Relaxed structures: Pnma GdScO3(001) on F-43m CdTe(110)

2 cells of GdScO3(001) on 3 of CdTe(110), with [010] along [1-1-2]; the film is strained by +1.1% and −1.5% in the plane and +0.5% along its normal. The learned potential PET-MAD placed the film on the substrate, for up to three pairs of terminations. DFT then relaxed up to 6 Å on each side of the interface, with the rest of the substrate held and the rest of the film rigid, and the same atoms of each slab alone.

The interface (30 Cd, 28 Gd, 84 O, 28 Sc and 30 Te atoms), relaxed in r2SCAN+rVV10:
200
Lattice="4.6152 6.5269 0 -9.2304 6.5269 0 0 0 56" pbc="T T F"
Te -4.618 5.041 7.559
Te -0.002 5.041 7.559
Te -4.618 11.568 7.559
Cd -2.311 3.733 8.365
Cd 2.304 3.733 8.365
Cd -2.311 10.26 8.365
Cd -4.616 6.459 9.979
Cd -0.001 6.459 9.979
Cd -4.616 12.986 9.979
Te -6.926 8.105 10.107
Te -2.31 8.105 10.107
Te 2.305 8.106 10.107
Cd -2.308 3.264 12.37
Cd 2.308 3.264 12.37
Te -4.615 4.895 12.37
Te 0 4.895 12.37
Cd -2.308 9.79 12.37
Te -4.615 11.422 12.37
Cd 0 0 14.677
Te -2.308 1.632 14.677
Cd -4.615 6.527 14.677
Cd 0 6.527 14.677
Te -6.923 8.159 14.677
Te -2.308 8.159 14.677
Cd -2.308 3.264 16.985
Cd 2.308 3.264 16.985
Te -4.615 4.895 16.985
Te 0 4.895 16.985
Cd -2.308 9.79 16.985
Te -4.615 11.422 16.985
Cd 0 0 19.292
Te -2.308 1.632 19.292
Cd -4.615 6.527 19.292
Cd 0 6.527 19.292
Te -6.923 8.159 19.292
Te -2.308 8.159 19.292
Cd -2.308 3.264 21.6
Cd 2.308 3.263 21.6
Te -4.615 4.895 21.6
Te 0 4.895 21.6
Cd -2.308 9.79 21.6
Te -4.615 11.422 21.6
Cd 0 0 23.908
Te -2.308 1.632 23.908
Cd -4.615 6.527 23.908
Cd 0 6.527 23.908
Te -6.923 8.159 23.908
Te -2.308 8.159 23.908
Cd 2.348 3.485 25.987
Te -0.091 4.822 26.075
Cd -2.425 3.317 26.201
Te -4.418 11.347 26.193
Cd -2.216 9.586 26.333
Te -4.723 4.968 26.354
Te 2.48 7.758 27.993
Cd 0.106 6.353 28.368
Cd -8.861 6.527 28.405
Cd -5.082 6.919 28.397
Te -7.173 8.839 28.519
Te -2.264 7.865 28.574
O 0.648 6.19 30.517
O -5.727 6.576 30.529
O -1.352 3.485 30.646
O -3.917 9.78 30.587
O -4.08 12.573 30.605
Gd 2.654 7.828 31.077
O 0.757 8.998 31.225
Gd 0.566 4.134 31.352
Sc -0.623 7.546 31.43
Sc -7.484 7.58 31.354
Gd -3.929 7.74 31.385
Sc -5.262 10.933 31.401
Sc -2.969 4.301 31.511
Gd -2.195 11.094 31.482
O -2.232 6.23 31.878
O -6.669 9.451 31.929
O -0.017 1.742 32.359
O 2.836 5.888 32.413
O -1.907 9.013 32.402
O -4.774 4.812 32.515
O -7.052 6.56 32.996
O -4.137 10.799 33.064
O 0.129 7.269 33.249
O -2.429 3.651 33.304
O 0.225 4.526 33.465
O -4.482 7.874 33.492
Gd 0.122 9.436 33.936
Gd -4.484 12.835 33.992
Sc -0.771 2.778 34.103
Sc -5.321 5.998 34.12
Sc 1.566 6.058 34.074
Gd -1.617 5.848 34.192
Gd -6.264 9.129 34.227
Sc -3.037 9.317 34.154
O 2.908 7.543 34.73
O -1.652 10.747 34.778
O 0.948 2.15 35.119
O 2.655 4.634 35.151
O -3.662 5.559 35.206
O -2.003 7.899 35.188
O -1.342 3.831 35.801
O 0.344 6.269 35.786
O -5.957 7.094 35.801
O -4.271 9.533 35.786
O 0.661 9.133 36.158
O -3.954 12.397 36.158
Gd 0.641 4.243 36.743
Gd -3.974 7.507 36.743
Sc -3.08 4.428 36.834
Sc -7.695 7.691 36.834
Sc -0.773 7.69 36.834
Sc -5.389 10.953 36.834
Gd 2.428 7.874 36.925
Gd -2.187 11.138 36.925
O -2.206 6.245 37.51
O -6.821 9.508 37.51
O -0.204 1.759 37.868
O -4.819 5.023 37.868
O 2.726 5.847 37.885
O -1.889 9.11 37.885
O -2.512 3.39 38.538
O -7.127 6.654 38.538
O 0.416 7.477 38.523
O -4.199 10.74 38.523
O 0.101 4.613 38.898
O -4.514 7.876 38.898
Gd 0.121 9.505 39.484
Gd -4.495 12.769 39.484
Sc -0.774 2.796 39.572
Sc -5.389 6.059 39.572
Sc 1.534 6.058 39.573
Sc -3.081 9.322 39.573
Gd -1.666 5.875 39.662
Gd -6.281 9.138 39.662
O 2.967 7.502 40.249
O -1.648 10.765 40.249
O 0.965 2.2 40.606
O 2.651 4.638 40.623
O -3.65 5.463 40.606
O -1.964 7.901 40.623
O -1.342 3.831 41.279
O 0.344 6.269 41.264
O -5.957 7.094 41.279
O -4.271 9.533 41.264
O 0.661 9.133 41.636
O -3.954 12.397 41.636
Gd 0.641 4.243 42.221
Gd -3.974 7.507 42.221
Sc -3.08 4.428 42.312
Sc -7.695 7.691 42.312
Sc -0.773 7.69 42.312
Sc -5.389 10.953 42.312
Gd 2.428 7.874 42.403
Gd -2.187 11.138 42.403
O -2.206 6.245 42.988
O -6.821 9.508 42.988
O -0.204 1.759 43.346
O -4.819 5.023 43.346
O 2.726 5.847 43.363
O -1.889 9.11 43.363
O -2.539 3.334 43.98
O -7.154 6.598 43.98
O 0.457 7.54 43.967
O -4.158 10.803 43.967
O 0.092 4.628 44.317
O -4.523 7.892 44.317
Gd 0.089 9.522 44.923
Gd -4.526 12.785 44.923
Sc -0.812 2.838 45.013
Sc -5.427 6.102 45.013
Sc 1.476 6.071 45.014
Sc -3.139 9.335 45.014
Gd -1.67 5.862 45.176
Gd -6.285 9.125 45.176
O 2.947 7.501 45.684
O -1.668 10.765 45.684
O 0.897 2.191 45.99
O 2.639 4.667 45.996
O -3.719 5.454 45.99
O -1.976 7.93 45.996
O -1.445 3.957 46.637
O 0.207 6.299 46.634
O -6.061 7.22 46.637
O -4.408 9.563 46.634
O 0.653 9.121 47.414
O -3.962 12.384 47.414
Gd 0.582 4.283 47.688
Sc -3.231 4.595 47.728
Gd -4.034 7.546 47.688
Sc -0.988 7.766 47.725
Sc -7.846 7.859 47.728
Sc -5.604 11.029 47.725
Gd 2.518 7.806 47.768
Gd -2.097 11.069 47.768
O -2.193 6.239 48.256
O -6.808 9.502 48.256
O -0.279 2.206 48.501
O -4.894 5.47 48.501
O 2.245 5.78 48.498
O -2.37 9.044 48.498

The strained slab of Pnma GdScO3(001) alone (28 Gd, 84 O and 28 Sc atoms), relaxed in r2SCAN+rVV10:
140
Lattice="4.6152 6.5269 0 -9.2304 6.5269 0 0 0 32" pbc="T T F"
O -1.214 3.327 7.033
O 0.882 6.294 7.031
O -5.96 6.643 7.012
O -3.826 9.66 7.012
O -4.33 12.649 7.159
Gd 2.787 7.617 7.535
O 0.842 8.993 7.601
Gd -4.069 7.569 7.742
Gd 0.604 4.267 7.818
Sc -7.575 7.522 7.801
Sc -5.194 10.891 7.799
Sc -2.847 4.215 7.883
Sc -0.5 7.538 7.88
O -2.182 6.236 8.03
Gd -2.157 11.113 7.966
O -6.758 9.471 8.14
O -0.072 1.663 8.947
O -4.697 4.907 8.885
O 2.829 5.767 8.947
O -1.771 9.049 8.885
O -7.078 6.559 9.49
O -4.123 10.743 9.49
O -2.386 3.695 9.724
O 0.143 7.277 9.72
O 0.224 4.533 9.93
O -4.497 7.871 9.859
Gd 0.158 9.477 10.364
Gd -4.509 12.778 10.432
Sc -0.758 2.754 10.559
Sc -5.329 6.005 10.563
Sc 1.57 6.055 10.557
Gd -6.275 9.135 10.641
Sc -3.018 9.28 10.561
Gd -1.605 5.83 10.656
O 2.901 7.534 11.202
O -1.641 10.745 11.198
O 0.968 2.201 11.595
O 2.655 4.614 11.605
O -3.664 5.538 11.634
O -2.032 7.868 11.641
O -1.346 3.826 12.247
O 0.34 6.265 12.232
O -5.961 7.09 12.247
O -4.275 9.528 12.232
O 0.656 9.129 12.604
O -3.959 12.392 12.604
Gd 0.637 4.239 13.19
Gd -3.979 7.502 13.19
Sc -3.084 4.423 13.281
Sc -7.699 7.686 13.281
Sc -0.778 7.685 13.281
Sc -5.393 10.949 13.281
Gd 2.423 7.87 13.371
Gd -2.192 11.133 13.371
O -2.21 6.24 13.957
O -6.826 9.504 13.957
O -0.208 1.755 14.315
O -4.823 5.018 14.315
O 2.722 5.842 14.332
O -1.894 9.106 14.332
O -2.516 3.386 14.985
O -7.132 6.649 14.985
O 0.411 7.472 14.97
O -4.204 10.736 14.97
O 0.097 4.608 15.344
O -4.519 7.872 15.344
Gd 0.116 9.501 15.931
Gd -4.499 12.764 15.931
Sc -0.778 2.791 16.019
Sc -5.393 6.054 16.019
Sc 1.529 6.053 16.02
Sc -3.086 9.317 16.02
Gd -1.67 5.87 16.108
Gd -6.286 9.134 16.108
O 2.963 7.497 16.695
O -1.652 10.76 16.695
O 0.96 2.195 17.053
O 2.647 4.633 17.07
O -3.655 5.458 17.053
O -1.969 7.897 17.07
O -1.346 3.826 17.725
O 0.34 6.265 17.71
O -5.961 7.09 17.725
O -4.275 9.528 17.71
O 0.656 9.129 18.082
O -3.959 12.392 18.082
Gd 0.637 4.239 18.668
Gd -3.979 7.502 18.668
Sc -3.084 4.423 18.759
Sc -7.699 7.686 18.759
Sc -0.778 7.685 18.759
Gd 2.423 7.87 18.849
Sc -5.393 10.949 18.759
Gd -2.192 11.133 18.849
O -2.21 6.24 19.435
O -6.826 9.504 19.435
O -0.208 1.755 19.793
O -4.823 5.018 19.793
O 2.722 5.842 19.81
O -1.894 9.106 19.81
O -2.544 3.33 20.427
O -7.159 6.593 20.427
O 0.452 7.535 20.414
O -4.163 10.798 20.414
O 0.087 4.624 20.764
O -4.528 7.887 20.764
Gd 0.084 9.517 21.369
Gd -4.531 12.781 21.369
Sc -0.816 2.834 21.46
Sc -5.431 6.097 21.46
Sc 1.471 6.067 21.461
Sc -3.144 9.33 21.461
Gd -1.674 5.857 21.622
Gd -6.289 9.121 21.622
O 2.943 7.496 22.131
O -1.672 10.76 22.131
O 0.892 2.186 22.437
O 2.635 4.662 22.442
O -3.723 5.449 22.437
O -1.981 7.925 22.442
O -1.45 3.952 23.084
O 0.202 6.295 23.08
O -6.065 7.215 23.084
O -4.413 9.558 23.08
O 0.649 9.116 23.86
O -3.967 12.38 23.86
Gd 0.577 4.278 24.135
Gd -4.038 7.541 24.135
Sc -3.235 4.591 24.175
Sc -0.993 7.761 24.172
Gd 2.514 7.801 24.214
Sc -7.851 7.854 24.175
Sc -5.608 11.025 24.172
Gd -2.101 11.065 24.214
O -2.198 6.234 24.703
O -6.813 9.497 24.703
O -0.283 2.202 24.948
O -4.899 5.465 24.948
O 2.241 5.776 24.944
O -2.375 9.039 24.944
